Relaxed structures: amorphous Ni67W27Mo6

A learned potential made each cell by melting and quenching, and DFT then relaxed it at 0 K.

A cell of the glass, with its volume free (6 Mo, 67 Ni and 27 W atoms), relaxed in r2SCAN:
100
Lattice="10.7197 0 0 0 10.7197 0 0 0 10.7197" pbc="T T T"
W 7.928 10.511 0.001
Ni 3.708 8.429 0.056
W 1.526 9.848 0.314
Ni 10.306 0.674 0.43
Ni 6.071 1.299 0.603
Ni 7.683 7.893 0.639
Ni 1.478 3.716 0.864
W 9.475 4.478 0.933
Ni 5.814 9.407 0.927
W 3.88 0.115 1.054
W 3.794 2.864 1.122
Ni 7.043 3.384 1.117
Ni 0.902 6.188 1.369
Ni 5.185 4.835 1.485
Ni 5.066 7.15 1.535
Ni 8.406 1.346 1.913
Ni 1.719 1.261 1.952
Ni 8.896 9.53 1.966
Ni 10.512 2.562 2.12
W 2.746 7.782 2.137
Ni 0.406 8.661 2.079
Mo 7.365 5.65 2.298
Ni 3.024 5.29 2.358
W 9.356 7.148 2.663
Ni 6.793 10.61 2.695
Ni 6.79 8.236 2.843
Ni 0.158 4.742 3.005
Ni 4.612 9.34 3.004
W 10.376 0.329 3.132
W 6.192 2.222 3.101
Ni 8.49 3.416 3.051
Ni 2.158 9.989 3.119
Ni 3.733 1.368 3.25
W 1.994 3.283 3.438
Ni 4.46 3.803 3.618
Ni 1.001 6.897 3.768
W 5.078 6.255 3.929
Ni 9.134 5.26 4.333
Ni 8.068 1.504 4.54
Ni 3.104 8.067 4.477
W 8.268 9.513 4.465
Ni 1.437 1.23 4.638
Ni 7.502 6.926 4.557
Ni 0.351 9.21 4.65
Ni 5.829 0.306 4.804
W 6.975 4.217 4.874
Mo 2.703 5.449 4.906
W 10.288 3.009 4.959
Ni 3.569 10.431 5.029
Ni 5.622 8.513 5.104
Mo 9.792 7.315 5.489
Ni 9.941 0.469 5.601
W 3.924 2.083 5.553
Ni 0.435 5.28 5.634
Ni 4.773 4.451 5.97
Ni 6.289 2.287 6.163
Ni 2.024 3.396 6.192
Ni 1.479 7.526 6.169
Ni 4.127 6.794 6.347
Ni 6.445 6.188 6.492
Ni 7.698 8.256 6.505
W 1.558 10.417 6.498
Ni 8.788 5.094 6.647
Mo 7.46 0.089 6.795
Ni 3.365 8.934 6.774
Ni 0.431 1.802 7.123
W 8.772 2.54 7.063
Ni 4.862 0.417 7.229
Mo 9.89 9.284 7.265
Ni 2.215 5.573 7.538
W 5.589 8.58 7.59
Ni 0.227 4.118 7.66
Ni 2.719 1.531 7.805
Ni 4.653 2.993 7.77
Ni 6.894 4.155 7.871
W 10.458 6.623 8.015
Ni 1.345 8.65 8.242
Ni 7.953 6.636 8.347
W 4.845 5.528 8.374
Ni 9.143 0.575 8.731
W 6.71 1.804 8.739
Ni 3.349 7.468 8.652
Ni 7.828 9.02 8.842
Ni 0.752 0.208 8.854
W 3.226 10.137 9.042
W 2.697 3.699 9.116
Ni 9.043 4.537 9.08
Ni 5.762 10.286 9.394
Ni 4.344 1.543 9.637
W 0.016 2.629 9.568
Ni 0.712 5.152 9.807
W 5.774 7.506 9.846
Ni 10.066 9.186 9.898
Ni 5.355 3.655 10.033
Ni 1.393 7.518 10.249
Mo 7.04 5.38 10.307
Ni 2.05 1.546 10.365
Ni 8.497 2.319 10.367
W 3.248 5.742 10.598
W 9.649 6.861 10.619

A cell of the glass, with its volume free (6 Mo, 67 Ni and 27 W atoms), relaxed in r2SCAN:
100
Lattice="10.7177 0 0 0 10.7177 0 0 0 10.7177" pbc="T T T"
Ni 4.034 5.081 0.221
Ni 1.914 10.088 0.245
W 6.137 7.353 0.381
Mo 4.481 9.642 0.526
W 7.647 9.63 0.531
Mo 6.105 1.107 0.571
Ni 7.947 3.136 0.611
Ni 1.6 3.574 0.889
Ni 9.774 4.731 0.886
Ni 8.809 7.5 0.888
W 3.176 7.311 0.984
Ni 1.087 5.901 1.138
Ni 0.552 8.194 1.247
Ni 10.235 2.482 1.387
W 3.93 2.91 1.517
Ni 7.602 5.506 1.468
Ni 1.821 1.316 1.802
Ni 6.109 3.678 1.772
W 10.635 10.523 1.83
Ni 5.166 5.933 2.144
Ni 4.061 0.601 2.434
W 8.372 1.079 2.399
Ni 2.925 5.005 2.406
Ni 2.351 9.471 2.476
Ni 6.27 10.106 2.528
Ni 8.731 9.21 2.746
W 4.6 8.414 2.899
Ni 8.717 3.67 2.997
Mo 9.624 6.414 2.955
W 0.509 4.394 3.086
W 7.101 7.421 3.067
W 1.957 7.062 3.405
W 6.109 1.834 3.467
Ni 0.103 1.991 3.647
Ni 2.575 2.628 3.556
Ni 0.205 8.622 3.605
Ni 4.728 4.055 3.743
Ni 6.855 5.05 3.712
W 1.817 0.259 4.28
Ni 9.897 10.575 4.303
Ni 4.47 6.506 4.432
Ni 7.442 10.355 4.53
Ni 4.852 10.63 4.618
W 8.622 1.927 4.901
W 2.462 4.62 4.885
Ni 3.295 8.803 4.936
Ni 5.881 8.549 5.059
Ni 4.336 2.181 5.186
W 8.864 8.256 5.168
W 8.671 4.794 5.348
W 0.026 6.321 5.375
Ni 6.471 3.406 5.49
Ni 0.088 3.566 5.599
Ni 6.811 6.452 5.686
Ni 2.427 6.863 5.898
W 0.713 9.168 6.008
Ni 0.169 1.075 6.116
Ni 2.188 2.451 6.097
Ni 4.605 4.847 6.14
W 6.448 1.025 6.389
W 3.157 0.221 6.477
Ni 8.828 10.518 6.469
W 4.749 7.193 6.87
Ni 8.825 2.652 7.134
Ni 7.289 8.641 7.11
Ni 5.081 9.677 7.077
Ni 8.739 6.726 7.22
Mo 2.12 4.84 7.449
Ni 2.791 8.576 7.355
W 4.647 2.85 7.511
Mo 7.025 4.633 7.646
Ni 9.937 4.746 7.594
Ni 0.637 6.802 7.773
W 0.637 2.734 7.931
Ni 9.918 8.858 7.899
Ni 1.206 10.425 8.193
Ni 9.856 0.785 8.416
Ni 2.744 1.538 8.432
Ni 4.507 5.203 8.558
Ni 6.422 6.823 8.586
W 7.611 10.622 8.629
Ni 5.206 0.813 8.818
Mo 7.179 2.466 8.983
Ni 3.469 9.983 9.047
Ni 4.095 7.578 9.314
Ni 5.885 9.124 9.274
Ni 8.231 8.082 9.36
W 1.579 8.347 9.426
Ni 9.494 3.087 9.529
Ni 2.754 3.587 9.52
W 8.569 5.511 9.608
Ni 0.509 4.634 9.65
Ni 2.263 6.062 9.679
Ni 4.997 3.004 9.978
Ni 10.466 6.965 10.065
Ni 6.327 4.908 10.209
Ni 10.183 9.667 10.192
W 0.732 1.459 10.266
Ni 8.92 1.005 10.63
Ni 3.416 1.207 10.638

A cell of the glass, with its volume free (6 Mo, 67 Ni and 27 W atoms), relaxed in r2SCAN:
100
Lattice="10.7108 0 0 0 10.7108 0 0 0 10.7108" pbc="T T T"
Mo 2.085 5.636 0.017
Ni 8.699 4.104 0.354
Mo 3.379 0.562 0.612
Ni 4.261 4.679 0.705
W 9.966 1.948 0.884
Ni 7.5 2.24 0.949
W 2.363 8.344 0.863
W 10.39 9.723 0.97
Ni 6.003 0.422 1.191
Ni 4.985 2.549 1.18
Ni 0.204 7.205 1.295
W 2.292 3.088 1.495
Ni 6.815 7.151 1.459
Ni 7.612 9.347 1.501
W 0.187 4.579 1.684
W 6.574 4.652 1.728
Ni 8.835 5.995 1.705
W 5.022 8.962 1.696
Ni 1.19 0.801 1.758
Ni 4.684 6.332 2.302
Ni 8.563 0.612 2.448
Ni 2.176 6.201 2.439
Ni 2.739 10.096 2.746
Ni 8.647 3.615 2.806
Ni 4.456 1.005 2.891
W 9.137 8.171 2.979
Ni 0.944 8.556 3.087
Ni 0.101 2.452 3.183
W 6.54 2.272 3.255
Ni 4.103 3.518 3.284
Ni 3.469 8.045 3.425
Ni 6.407 10.328 3.394
Ni 10.686 6.259 3.498
Ni 1.683 4.179 3.768
W 6.151 7.769 3.81
W 10.683 0.056 3.853
W 2.353 1.598 3.975
Ni 5.952 5.009 4.036
Ni 8.258 5.937 4.05
W 3.578 5.731 4.448
Ni 8.866 1.815 4.539
Ni 8.341 9.896 4.546
W 10.011 4.174 4.806
W 4.341 10.201 4.762
Ni 1.744 7.245 4.914
Ni 2.034 9.622 5.081
Ni 4.788 1.972 5.189
Ni 10.423 8.884 5.365
Ni 6.815 0.774 5.461
W 6.939 3.433 5.644
Ni 0.499 2.054 5.652
Ni 2.891 3.288 5.652
Ni 4.232 7.944 5.677
Ni 10.324 6.495 5.757
W 8.315 7.794 5.878
Ni 1.508 5.097 5.96
Ni 6.196 6.523 6.02
Ni 6.306 9.076 5.982
Ni 4.762 4.566 6.153
Ni 2.84 0.942 6.336
Ni 8.373 5.326 6.437
W 9.188 0.292 6.579
Ni 9.028 2.826 6.758
Ni 3.273 6.345 6.961
Ni 0.865 10.422 7.101
W 1.265 7.922 7.205
Mo 5.269 0.079 7.431
Ni 10.592 4.28 7.382
Ni 3.182 9.415 7.41
W 4.717 2.673 7.655
Ni 6.368 4.915 7.809
Ni 9.753 8.762 7.785
Mo 7.16 1.674 7.878
W 2.08 3.269 7.918
Ni 0.117 1.885 8.021
Ni 9.977 6.505 8.054
W 5.272 7.747 8.056
Ni 7.499 9.617 8.111
Ni 7.669 7.123 8.214
Ni 1.462 5.642 8.452
Ni 3.122 0.907 8.693
W 8.54 4.638 8.761
W 4.159 5.216 8.922
Ni 2.875 7.569 9.051
W 10.049 10.629 9.292
Ni 8.921 2.321 9.421
Ni 1.759 9.857 9.579
Ni 0.526 7.869 9.681
Ni 5.332 1.225 9.766
Mo 4.301 9.539 9.793
Ni 0.336 3.652 9.866
Ni 3.424 2.952 9.983
W 6.183 3.531 9.968
Ni 1.293 1.492 10.134
Ni 6.63 5.939 10.086
Mo 7.704 0.122 10.211
Ni 6.502 8.442 10.152
Ni 10.179 5.787 10.281
W 8.879 7.903 10.419
Ni 4.529 7.059 10.703

A cell of the glass, with its volume free (6 Mo, 67 Ni and 27 W atoms), relaxed in r2SCAN:
100
Lattice="10.7165 0 0 0 10.7165 0 0 0 10.7165" pbc="T T T"
Ni 7.769 8.411 0.067
Ni 3.886 3.259 0.188
Ni 6.246 2.347 0.306
Ni 5.869 4.806 0.493
W 10.203 3.201 0.582
Ni 1.752 4.551 0.619
Ni 0.503 9.549 0.602
Ni 9.265 5.522 0.711
Ni 5.375 7.411 0.661
Ni 4.881 9.704 0.66
Ni 1.816 2.043 0.979
Mo 4.104 1.123 1.368
W 0.747 6.732 1.359
W 3.827 5.654 1.461
W 2.818 8.615 1.493
W 9.052 10.104 1.484
Ni 8.285 1.693 1.645
Ni 7.741 3.954 1.694
Ni 7.242 6.504 1.706
Ni 10.644 1.097 1.972
Ni 9.261 7.614 1.959
W 6.784 8.996 2.238
Ni 1.988 0.044 2.48
Ni 6.312 0.779 2.519
Mo 5.202 3.142 2.511
Ni 2.718 3.679 2.577
Ni 0.478 4.663 2.687
Ni 0.464 8.773 2.811
Ni 9.619 2.927 3.183
Ni 2.289 6.539 3.214
W 4.602 7.53 3.191
Ni 4.375 10.133 3.229
W 8.906 5.41 3.298
W 6.21 5.184 3.444
Ni 3.369 1.681 3.569
Ni 8.522 0.518 3.754
Ni 9.002 8.918 3.903
Ni 0.039 6.671 4.038
Ni 7.215 7.36 4.118
Ni 2.414 8.913 4.117
W 1.086 2.347 4.161
Mo 7.453 2.811 4.234
Ni 3.939 5.007 4.185
W 0.228 10.668 4.4
Mo 6.548 9.949 4.589
Ni 5.324 1.432 4.768
W 1.647 4.757 4.902
Ni 0.376 8.49 5.399
Ni 4.455 8.789 5.362
W 2.793 0.291 5.493
Ni 7.649 5.276 5.476
Ni 5.381 6.49 5.463
Ni 2.905 6.883 5.512
Ni 9.546 1.69 5.559
Ni 3.284 2.957 5.65
Mo 9.969 4.164 5.606
Ni 5.64 4.011 5.705
Ni 9.043 7.193 5.802
Ni 7.267 0.958 6.199
W 8.883 9.679 6.3
Ni 0.551 6.265 6.465
Ni 6.644 8.31 6.519
W 1.062 1.969 6.826
W 2.372 8.84 6.914
W 7.807 3.282 7.004
Mo 3.87 5.087 7.007
Ni 5.295 2.088 7.054
Ni 0.433 10.351 7.07
W 5.054 10.374 7.129
Ni 1.541 4.281 7.401
Ni 4.462 7.594 7.453
W 6.507 5.803 7.645
Ni 10.455 8.044 7.676
Ni 9.23 1.037 7.79
W 9.126 5.705 7.868
Ni 3.299 2.596 8.112
Ni 2.213 6.723 8.091
Ni 2.591 0.28 8.193
Ni 7.323 10.225 8.171
Ni 10.09 3.25 8.349
Ni 8.166 7.961 8.283
Ni 6.998 1.712 8.754
W 5.48 3.759 8.916
Ni 1.152 9.136 9.134
W 5.909 8.576 9.199
Ni 3.009 4.739 9.287
W 4.742 0.771 9.432
W 0.431 5.298 9.414
Ni 3.541 8.857 9.363
Ni 9.396 9.858 9.446
W 0.426 0.838 9.489
Ni 1.487 2.951 9.547
Ni 4.752 6.282 9.456
W 8.043 3.846 9.811
Ni 7.343 6.281 9.926
Ni 8.88 1.419 10.138
W 10.002 7.557 10.073
Ni 2.496 6.866 10.406
Ni 2.54 10.689 10.629
Ni 6.999 0.006 10.714

A cell of the glass, with its volume free (6 Mo, 67 Ni and 27 W atoms), relaxed in r2SCAN:
100
Lattice="10.7183 0 0 0 10.7183 0 0 0 10.7183" pbc="T T T"
W 5.546 3.779 0.341
W 3.889 7.762 0.349
Ni 9.827 5.08 0.41
W 1.374 9.398 0.405
Ni 2.835 3.3 0.545
Ni 0.153 7.283 0.467
Ni 8.401 3.158 0.736
Ni 9.155 9.151 0.73
W 5.947 10.071 0.717
Ni 6.79 7.78 0.815
Ni 7.46 5.387 0.868
Ni 10.556 0.295 1.297
Ni 6.669 1.677 1.325
Ni 5.175 6.031 1.351
W 2.739 5.517 1.835
W 3.442 10.338 1.831
Ni 1.771 1.609 1.892
Ni 0.706 3.92 1.94
Ni 8.907 6.962 1.86
Ni 8.225 0.172 2.235
Mo 4.51 2.266 2.244
Ni 0.476 6.221 2.427
Ni 2.229 8.016 2.376
Ni 9.853 2.156 2.476
Ni 5.126 8.4 2.481
Ni 6.761 3.792 2.575
Ni 10.493 8.694 2.652
W 9.147 4.603 2.803
Ni 2.621 3.404 3.163
Ni 4.698 4.598 3.173
W 6.715 6.33 3.232
W 7.781 8.735 3.199
W 5.56 0.099 3.349
Ni 1.36 10.372 3.257
Ni 3.971 6.761 3.657
W 7.638 1.958 3.805
Ni 9.836 0.182 3.92
Ni 3.221 1.14 4.034
W 9.661 6.877 4.241
W 0.931 2.001 4.26
W 3.217 9.131 4.444
Ni 0.484 4.856 4.499
Ni 1.626 6.965 4.607
Ni 9.588 3.125 4.766
Ni 7.556 4.512 4.818
Mo 5.332 2.843 4.914
W 2.963 4.782 5.047
W 5.74 8.601 5.049
Ni 0.359 9.047 4.998
Ni 5.443 5.527 5.276
Ni 6.943 0.42 5.538
W 8.679 9.415 5.541
Ni 7.643 6.927 5.586
Ni 4.564 0.294 5.794
Ni 3.678 7.085 6.01
W 1.991 0.148 6.081
Ni 10.04 1.233 6.166
Ni 3.166 2.497 6.341
Ni 7.933 2.493 6.319
Ni 0.832 3.342 6.33
W 9.449 4.818 6.629
Ni 10.13 7.288 6.569
W 1.663 8.216 6.982
Ni 5.792 1.861 7.227
Mo 1.622 5.604 7.245
Ni 5.76 6.973 7.186
Ni 6.57 9.295 7.223
W 6.597 4.334 7.255
Ni 10.585 9.97 7.266
Mo 4.071 4.888 7.428
W 4.112 9.29 7.43
W 8.004 0.415 7.796
Ni 7.988 6.489 7.829
Ni 8.727 8.666 7.882
W 1.058 1.573 8.041
Ni 3.58 0.968 8.181
Ni 9.389 2.172 8.49
Ni 3.752 7.11 8.493
Ni 0.13 3.993 8.578
Ni 1.894 9.932 8.685
Ni 2.431 3.42 8.804
Ni 10.353 6.24 8.751
Ni 4.749 3.139 8.909
Ni 5.798 0.126 8.954
W 8.406 4.372 9.239
Ni 10.608 8.558 9.2
Ni 5.66 8.346 9.322
Ni 6.95 2.352 9.465
Mo 6.006 5.889 9.482
Ni 10.48 0.15 9.557
Ni 1.865 7.363 9.635
Ni 7.664 9.515 9.705
Ni 3.816 9.877 9.966
Ni 3.677 5.28 10.141
Mo 8.566 7.145 10.073
Ni 2.155 1.014 10.311
Ni 1.31 5.093 10.422
Ni 4.551 1.403 10.622
W 8.513 0.854 10.65
W 0.237 2.602 10.656
